Relaxed surfaces of KFeSe2 (C2/c)

Miller indices refer to the conventional cell with roughly a = 10.8 Å, b = 10.8 Å, c = 15.2 Å, beta = 100.2°. A slab's termination, or an adsorbate's site, needn't be the most stable one. Unless it was free, the lattice is the bulk crystal's, which may come from another functional.

A (10-1) slab (32 Fe, 32 K and 64 Se atoms), relaxed in r2SCAN+rVV10 with the first 68 atoms held:
128
Lattice="10.7687 0 0 0 17.08 0 0 0 34.6203" pbc="T T F"
Se 8.74 7.757 12.533
Se 7.413 16.297 12.533
Se 3.355 7.713 12.581
Se 2.029 16.253 12.581
Fe 7.409 5.898 13.115
Fe 8.744 14.438 13.115
K 10.112 1.013 13.532
K 6.041 9.553 13.532
Se 8.744 3.963 13.587
Se 7.409 12.503 13.587
Se 4.716 1.601 13.844
Se 0.668 10.141 13.844
K 3.361 4.624 13.961
K 2.023 13.164 13.961
Fe 10.074 8.297 14.402
Fe 6.079 16.837 14.402
Se 0.694 6.467 14.934
Se 6.017 6.467 14.934
Se 4.69 15.007 14.934
Se 10.136 15.007 14.934
Fe 10.074 4.636 15.465
Fe 6.079 13.176 15.465
K 3.361 8.309 15.906
K 2.023 16.849 15.906
Se 0.668 2.792 16.024
Se 4.716 11.332 16.024
Se 7.409 0.43 16.28
K 6.041 3.38 16.335
Se 8.744 8.97 16.28
K 10.112 11.92 16.335
Fe 7.409 7.035 16.752
Fe 8.744 15.575 16.752
Se 3.355 5.22 17.286
Se 8.74 5.176 17.334
Se 7.413 13.716 17.334
Se 2.029 13.76 17.286
Fe 2.025 3.361 17.868
Fe 3.359 11.901 17.868
Se 3.359 1.426 18.34
K 0.657 7.016 18.285
Se 2.025 9.966 18.34
K 4.728 15.556 18.285
Se 6.052 7.604 18.597
Se 10.101 16.144 18.597
K 8.746 2.086 18.714
K 7.407 10.626 18.714
Fe 4.69 5.76 19.155
Fe 0.694 14.3 19.155
Se 0.633 3.929 19.687
Se 6.078 3.929 19.687
Se 4.752 12.469 19.687
Se 10.075 12.469 19.687
Fe 4.69 2.098 20.219
Fe 0.694 10.638 20.219
K 8.746 5.772 20.659
K 7.407 14.312 20.659
Se 6.052 0.254 20.777
Se 10.101 8.794 20.777
Se 3.359 6.432 21.034
Se 2.025 14.972 21.034
K 0.657 0.842 21.088
K 4.728 9.383 21.088
Fe 2.025 4.498 21.505
Fe 3.359 13.038 21.505
Se 8.74 2.682 22.039
Se 7.413 11.222 22.039
Se 3.355 2.638 22.087
Se 2.029 11.178 22.087
Se 1.589 1.93 7.734
Se 3.793 10.472 7.736
Se 3.26 6.633 8.841
Se 2.12 15.174 8.838
K 4.007 3.634 9.079
K 1.376 12.175 9.081
K 8.241 6.876 9.237
K 7.913 15.414 9.236
Fe 2.258 0.411 9.35
Se 9.612 4.079 9.381
Fe 3.124 8.951 9.351
Se 6.539 12.619 9.378
Fe 0.392 2.475 9.65
Fe 4.991 11.015 9.652
Se 4.579 0.59 10.052
Se 0.805 9.129 10.053
Se 10.192 0.402 10.211
Se 5.958 8.941 10.211
Fe 4.643 7.054 10.728
Fe 0.742 15.597 10.727
K 7.377 2.274 11.169
K 8.774 10.817 11.167
Se 6.011 5.241 11.299
Se 10.144 13.782 11.3
K 0.638 5.957 11.451
K 4.746 14.5 11.451
Se 1.857 2.887 11.59
Se 3.527 11.428 11.592
Fe 3.352 1.056 12.018
Fe 2.033 9.596 12.018
Fe 7.417 0.799 22.603
Fe 8.736 9.34 22.603
Se 7.242 7.508 23.03
Se 8.912 16.047 23.028
K 6.023 4.438 23.169
K 10.131 12.976 23.169
Se 0.626 5.155 23.321
Se 4.76 13.693 23.32
K 1.993 8.121 23.451
K 3.39 16.659 23.453
Fe 10.027 3.342 23.892
Fe 6.126 11.879 23.893
Se 0.574 1.455 24.409
Se 4.808 9.993 24.409
Se 6.19 1.267 24.567
Se 9.963 9.806 24.568
Fe 5.777 7.921 24.97
Fe 10.375 16.461 24.968
Se 4.228 6.317 25.24
Se 1.155 14.856 25.243
Fe 8.508 1.445 25.27
Fe 7.642 9.984 25.27
K 2.857 3.519 25.383
K 2.528 12.061 25.384
K 9.391 6.762 25.541
K 6.76 15.301 25.539
Se 8.645 3.763 25.779
Se 7.505 12.302 25.782
Se 6.973 8.465 26.886
Se 9.177 17.004 26.884

A (100) slab (16 Fe, 16 K and 32 Se atoms), relaxed in r2SCAN+rVV10 with the first 20 atoms held:
64
Lattice="10.7687 0 0 0 15.3132 0 0 0 26.8909" pbc="T T F"
Fe 3.359 6.364 11.867
Fe 7.409 14.021 11.867
Fe 0.694 3.685 12.348
Fe 10.074 11.341 12.348
Se 6.052 0.299 12.96
Se 4.716 7.955 12.96
K 10.112 7.301 13.082
K 0.657 14.958 13.082
Se 7.413 5.273 13.413
Se 3.355 12.929 13.413
Se 2.029 5.268 13.478
Se 8.74 12.925 13.478
K 4.728 3.24 13.809
K 6.041 10.896 13.809
Se 10.101 2.585 13.93
Se 0.668 10.242 13.93
Fe 6.079 6.856 14.543
Fe 4.69 14.513 14.543
Fe 8.744 4.177 15.024
Fe 2.025 11.833 15.024
Se 2.202 4.007 7.943
K 3.924 6.729 7.862
Se 8.567 11.664 7.943
K 6.845 14.385 7.862
Se 5.203 1.576 8.756
Se 5.566 9.232 8.756
Fe 3.702 3.081 9.5
Fe 7.067 10.738 9.5
Fe 1.594 4.794 10.029
Fe 9.175 12.451 10.029
Se 1.858 7.266 10.289
Se 8.911 14.922 10.289
K 7.153 7.074 10.601
K 3.616 14.731 10.601
Se 10.11 4.693 10.708
Se 4.771 4.841 10.698
Se 0.658 12.35 10.708
Se 5.997 12.498 10.698
K 7.58 2.553 10.987
K 3.188 10.21 10.987
Se 2.203 2.237 11.257
Se 8.566 9.894 11.257
Se 3.182 0.647 15.634
Se 7.587 8.304 15.634
K 8.573 0.331 15.904
K 2.196 7.988 15.904
Se 10.156 5.7 16.193
Se 4.726 5.847 16.183
Se 0.613 13.356 16.193
Se 6.043 13.504 16.183
K 1.769 3.467 16.289
K 9 11.123 16.289
Se 7.242 3.275 16.602
Se 3.526 10.932 16.602
Fe 6.978 5.746 16.862
Fe 3.79 13.403 16.862
Fe 9.086 7.46 17.391
Fe 1.682 15.116 17.391
Se 0.181 1.309 18.135
Se 10.587 8.965 18.135
Se 7.586 6.534 18.948
Se 3.182 14.19 18.948
K 9.308 3.812 19.029
K 1.461 11.468 19.029

A (110) slab (32 Fe, 32 K and 64 Se atoms), relaxed in r2SCAN+rVV10 with the first 64 atoms held:
128
Lattice="15.3132 0 0 1.9228 15.1125 0 0 0 31.9102" pbc="T T F"
Se 11.968 3.283 12.62
Se 12.446 7.105 12.621
Se 12.929 10.839 12.62
Se 13.408 14.662 12.621
Fe 10.872 5.361 12.834
Fe 11.833 12.917 12.834
Se 6.994 1.996 13.252
K 6.838 5.847 13.325
Se 7.955 9.552 13.252
K 7.799 13.403 13.325
K 2.278 2.583 13.865
K 2.741 6.383 13.869
K 3.24 10.139 13.865
K 3.703 13.939 13.869
Se 14.651 1.043 14.189
Se 15.245 4.813 14.179
Se 15.612 8.6 14.189
Se 16.206 12.369 14.179
Fe 13.551 3.124 14.361
Fe 14.021 6.866 14.363
Fe 14.513 10.681 14.361
Fe 14.982 14.422 14.363
K 9.935 1.647 14.786
K 10.896 9.203 14.786
Se 9.648 5.512 14.889
Se 10.609 13.068 14.889
Fe 5.895 2.135 15.335
Fe 6.856 9.691 15.335
Se 4.311 0.391 15.467
Se 4.79 4.214 15.468
Se 5.273 7.947 15.467
Se 5.751 11.77 15.468
Se 12.446 3.225 16.442
Se 12.925 7.048 16.443
Se 13.408 10.781 16.442
Se 13.886 14.604 16.443
Fe 11.341 5.304 16.575
Fe 12.303 12.86 16.575
Se 7.588 1.927 17.021
Se 8.55 9.483 17.021
K 7.301 5.792 17.124
K 8.262 13.348 17.124
Fe 3.215 0.573 17.548
Fe 3.685 4.315 17.549
Fe 4.177 8.13 17.548
Fe 4.646 11.871 17.549
Se 1.991 2.626 17.731
Se 2.585 6.396 17.721
Se 2.952 10.182 17.731
Se 3.547 13.952 17.721
K 14.495 1.057 18.041
K 14.958 4.856 18.045
K 15.456 8.613 18.041
K 15.919 12.412 18.045
K 10.398 1.592 18.585
K 11.359 9.149 18.585
Se 10.242 5.444 18.658
Se 11.203 13 18.658
Fe 6.364 2.078 19.076
Fe 7.326 9.635 19.076
Se 4.79 0.334 19.289
Se 5.268 4.156 19.291
Se 5.751 7.89 19.289
Se 6.229 11.712 19.291
Se 3.233 0.4 7.959
Se 3.667 4.234 7.984
Se 4.198 7.956 7.958
Se 4.631 11.79 7.985
Fe 4.24 2.216 8.98
Fe 5.206 9.771 8.981
Se 6.596 2.14 9.335
K 6.45 5.741 9.343
Se 7.562 9.707 9.338
K 7.416 13.308 9.347
Fe 2.186 0.625 10.003
Fe 3.149 8.182 10.001
Fe 2.708 4.447 10.065
Fe 3.669 12.003 10.065
Se 1.593 6.487 10.396
Se 2.552 14.043 10.394
Se 1.092 2.707 10.454
Se 2.053 10.263 10.454
K 13.768 1.141 11.039
K 9.261 1.431 10.971
K 14.196 4.924 11.004
K 14.729 8.698 11.039
K 10.216 8.953 10.969
K 15.157 12.48 11.005
Se 9.376 5.575 11.103
Se 10.34 13.154 11.105
Fe 5.527 2.265 11.48
Fe 6.49 9.827 11.48
Se 3.935 0.525 11.577
Se 4.9 8.084 11.573
Se 4.365 4.3 11.741
Se 5.324 11.859 11.743
Se 12.873 3.136 20.167
Se 13.833 10.695 20.169
Se 13.297 6.911 20.337
Se 14.263 14.47 20.333
Fe 11.708 5.169 20.43
Fe 12.67 12.73 20.43
Se 7.857 1.841 20.806
Se 8.822 9.42 20.808
K 3.041 2.516 20.906
K 7.982 6.042 20.941
K 3.468 6.297 20.871
K 4.002 10.072 20.906
K 8.936 13.564 20.939
K 4.429 13.854 20.871
Se 0.332 0.953 21.516
Se 0.831 4.732 21.456
Se 1.291 8.508 21.514
Se 1.793 12.288 21.456
Fe 14.528 2.993 21.846
Fe 15.489 10.549 21.846
Fe 15.048 6.813 21.909
Fe 16.011 14.37 21.907
K 10.782 1.687 22.563
Se 10.635 5.289 22.573
K 11.748 9.255 22.568
Se 11.601 12.856 22.575
Fe 12.991 5.224 22.93
Fe 13.958 12.78 22.93
Se 13.566 3.205 23.925
Se 14.531 10.761 23.926
Se 14 7.039 23.952
Se 14.965 14.596 23.951

A (11-1) slab (32 Fe, 32 K and 64 Se atoms, net moment 0.2 μB), relaxed in r2SCAN+rVV10 with the first 46 atoms held:
128
Lattice="15.2344 0 0 5.6896 16.1045 0 0 0 29.8133" pbc="T T F"
Se 6.612 8.536 12.416
Se 10.464 8.543 12.419
Se 14.229 8.536 12.416
Se 18.081 8.543 12.419
K 6.624 14.312 12.569
K 10.452 14.332 12.575
K 14.241 14.312 12.569
K 18.069 14.332 12.575
Se 8.542 5.325 13.219
Se 16.159 5.325 13.219
K 4.725 5.925 13.455
K 12.342 5.925 13.455
K 0.949 2.111 14.027
K 8.566 2.111 14.027
Se 4.75 2.711 14.263
Se 12.367 2.711 14.263
K 4.74 9.829 14.913
K 8.529 9.81 14.907
K 12.357 9.829 14.913
K 16.146 9.81 14.907
Se 8.517 15.598 15.063
Se 12.369 15.605 15.066
Se 16.134 15.598 15.063
Se 19.987 15.605 15.066
Fe 8.539 5.93 15.5
Fe 16.156 5.93 15.5
Fe 4.75 0.755 15.583
Fe 12.367 0.755 15.583
Se 2.845 7.222 15.943
Se 6.61 7.214 15.941
Se 10.462 7.222 15.943
Se 14.227 7.214 15.941
Se 10.445 12.261 15.853
Se 18.063 12.261 15.853
Se 6.631 12.367 15.898
Se 14.248 12.367 15.898
Fe 8.556 13.642 16.381
Fe 12.327 13.649 16.383
Fe 16.174 13.642 16.381
Fe 19.944 13.649 16.383
Se 8.544 3.876 16.736
Se 16.161 3.876 16.736
K 4.724 4.607 17.008
K 12.341 4.607 17.008
K 0.945 0.741 17.601
K 8.562 0.741 17.601
Se 3.052 1.861 7.923
Se 10.601 1.949 7.912
Se 6.847 1.966 7.919
Se 14.428 1.966 7.903
K 4.581 12.435 8.294
K 12.577 12.415 8.275
K 8.589 12.398 8.404
Se 6.634 9.911 8.882
Se 10.513 9.89 8.887
Se 14.279 9.887 8.925
Se 18.119 9.879 8.937
Se 6.68 14.829 9.022
Se 10.548 14.748 9.096
Se 14.333 14.864 9.07
Se 18.098 14.86 9.123
Fe 4.951 2.212 9.223
Fe 12.519 2.181 9.194
Fe 2.911 0.058 9.344
Fe 6.759 0.094 9.268
Fe 10.486 0.145 9.342
Fe 14.359 0.108 9.276
Se 8.526 6.584 9.563
Se 16.16 6.611 9.611
K 4.815 7.252 9.636
K 12.378 7.252 9.638
Fe 16.196 8.951 9.825
Fe 8.568 8.912 9.858
K 16.36 3.453 10.198
K 8.762 3.488 10.257
Se 12.329 4.142 10.607
Se 4.62 4.15 10.617
Fe 6.624 10.518 11.162
Fe 10.487 10.522 11.162
Fe 14.256 10.528 11.176
Fe 18.092 10.539 11.182
Se 6.589 0.994 11.442
Se 14.243 0.961 11.474
Se 2.801 0.807 11.587
Se 10.437 0.866 11.594
Se 4.744 11.799 11.743
Se 12.372 11.795 11.736
Se 8.552 11.822 11.78
Fe 8.539 7.235 11.852
Fe 16.157 7.229 11.93
Se 16.169 11.773 11.875
Fe 4.649 2.204 12.011
Fe 12.321 2.215 12.01
Se 4.766 1.429 17.857
Se 12.364 1.434 17.864
Fe 2.826 7.718 18.262
Fe 6.662 7.742 18.256
Fe 10.394 7.739 18.258
Fe 14.245 7.666 18.276
Se 12.348 9.002 18.725
Se 4.724 9.051 18.688
Se 8.532 9.187 18.686
Se 8.502 14.232 18.699
Se 12.399 14.206 18.678
Se 16.089 14.194 18.692
Se 19.966 14.219 18.691
Se 16.141 9.073 18.904
K 14.219 11.577 19.009
K 18.053 11.638 19.045
Fe 8.512 4.532 19.075
Fe 16.19 4.474 19.08
K 6.617 11.624 19.068
K 10.452 11.653 19.094
Fe 10.463 15.516 19.222
Fe 18.01 15.518 19.22
Se 14.175 5.695 19.566
Se 2.92 5.767 19.561
Se 6.609 5.811 19.559
Se 10.417 5.809 19.563
Se 8.508 2.632 20.336
Se 1.1 2.665 20.449
K 4.826 3.036 20.66
K 11.951 3.035 20.652
K 14.159 15.707 21.19
K 6.122 15.815 21.235
Se 10.651 15.927 21.443
K 16.144 7.16 21.547
Se 17.961 15.937 21.462

A (111) slab (32 Fe, 32 K and 64 Se atoms), relaxed in r2SCAN+rVV10 with the first 52 atoms held:
128
Lattice="15.2344 0 0 5.6793 17.8382 0 0 0 27.4318" pbc="T T F"
Se 10.445 17.602 11.616
Se 18.063 17.602 11.616
Se 6.631 17.701 11.559
Se 14.248 17.701 11.559
Se 2.834 3.194 11.734
Se 6.687 3.201 11.729
Se 10.452 3.194 11.734
Se 14.304 3.201 11.729
Se 4.755 6.512 11.857
Se 12.372 6.512 11.857
K 4.729 9.844 11.993
K 12.346 9.844 11.993
K 8.571 5.962 12.195
K 16.188 5.962 12.195
Se 8.549 9.188 12.414
Se 16.166 9.188 12.414
Se 6.612 12.615 12.527
Se 10.464 12.622 12.522
Se 14.229 12.615 12.527
Se 18.081 12.622 12.522
K 8.529 15.371 13.006
K 12.357 15.388 12.994
K 16.146 15.371 13.006
K 19.974 15.388 12.994
Fe 8.541 11.448 13.218
Fe 16.158 11.448 13.218
Fe 4.755 6.391 14.214
Fe 12.372 6.391 14.214
K 0.94 2.45 14.437
K 4.767 2.467 14.425
K 8.557 2.45 14.437
K 12.384 2.467 14.425
Se 2.832 5.216 14.91
Se 6.685 5.223 14.905
Se 10.449 5.216 14.91
Se 14.302 5.223 14.905
Se 4.748 8.65 15.018
Se 12.365 8.65 15.018
K 4.725 11.876 15.237
K 12.342 11.876 15.237
K 8.567 7.994 15.439
K 16.184 7.994 15.439
Se 8.542 11.326 15.575
Se 16.159 11.326 15.575
Se 6.61 14.638 15.702
Se 10.462 14.644 15.697
Se 14.227 14.638 15.702
Se 18.079 14.644 15.697
Se 2.851 0.236 15.815
Se 10.468 0.236 15.815
Se 6.666 0.137 15.873
Se 14.283 0.137 15.873
Se 2.834 1.207 8.476
Se 6.677 1.224 8.465
Se 10.451 1.207 8.476
Se 14.294 1.224 8.465
Se 4.72 4.635 8.54
Se 12.337 4.635 8.54
K 6.602 16.395 8.562
K 10.453 16.402 8.571
K 14.219 16.395 8.562
K 18.07 16.402 8.571
K 4.848 7.846 8.736
K 12.465 7.846 8.736
K 8.568 3.979 8.831
K 16.185 3.979 8.831
Fe 4.752 2.391 9.233
Fe 12.369 2.391 9.233
Se 8.301 7.271 9.235
Se 15.918 7.271 9.235
Se 10.4 10.539 9.34
Se 18.017 10.539 9.34
Se 6.613 10.587 9.255
Se 14.23 10.587 9.255
Se 4.717 13.911 9.486
Se 12.334 13.911 9.486
Se 8.526 14.074 9.476
Se 16.144 14.074 9.476
Fe 8.49 9.39 10.014
Fe 16.107 9.39 10.014
Fe 6.66 12.732 10.159
Fe 10.402 12.738 10.169
Fe 14.277 12.732 10.159
Fe 18.019 12.738 10.169
Fe 2.858 1.025 10.831
Fe 6.666 1.035 10.823
Fe 10.476 1.025 10.831
Fe 14.283 1.035 10.823
Fe 4.755 4.358 10.904
Fe 12.372 4.358 10.904
Fe 8.542 13.48 16.528
Fe 16.159 13.48 16.528
Fe 6.631 16.803 16.609
Fe 10.438 16.813 16.6
Fe 14.248 16.803 16.609
Fe 18.055 16.813 16.6
Fe 2.895 5.101 17.263
Fe 6.637 5.107 17.272
Fe 10.512 5.101 17.263
Fe 14.254 5.107 17.272
Fe 4.807 8.448 17.418
Fe 12.424 8.448 17.418
Se 8.579 3.928 17.946
Se 16.197 3.928 17.946
Se 4.77 3.764 17.956
Se 12.387 3.764 17.956
Se 2.896 7.299 18.092
Se 10.514 7.299 18.092
Se 6.684 7.252 18.177
Se 14.301 7.252 18.177
Se 4.996 10.568 18.197
Se 12.613 10.568 18.197
Fe 8.545 15.447 18.199
Fe 16.162 15.447 18.199
K 4.728 13.859 18.601
K 12.345 13.859 18.601
K 8.449 9.992 18.696
K 16.066 9.992 18.696
K 2.843 1.436 18.861
K 6.694 1.443 18.869
K 10.46 1.436 18.861
K 14.311 1.443 18.869
Se 8.576 13.203 18.892
Se 16.193 13.203 18.892
Se 6.62 16.614 18.967
Se 10.462 16.632 18.956
Se 14.237 16.614 18.967
Se 18.079 16.632 18.956
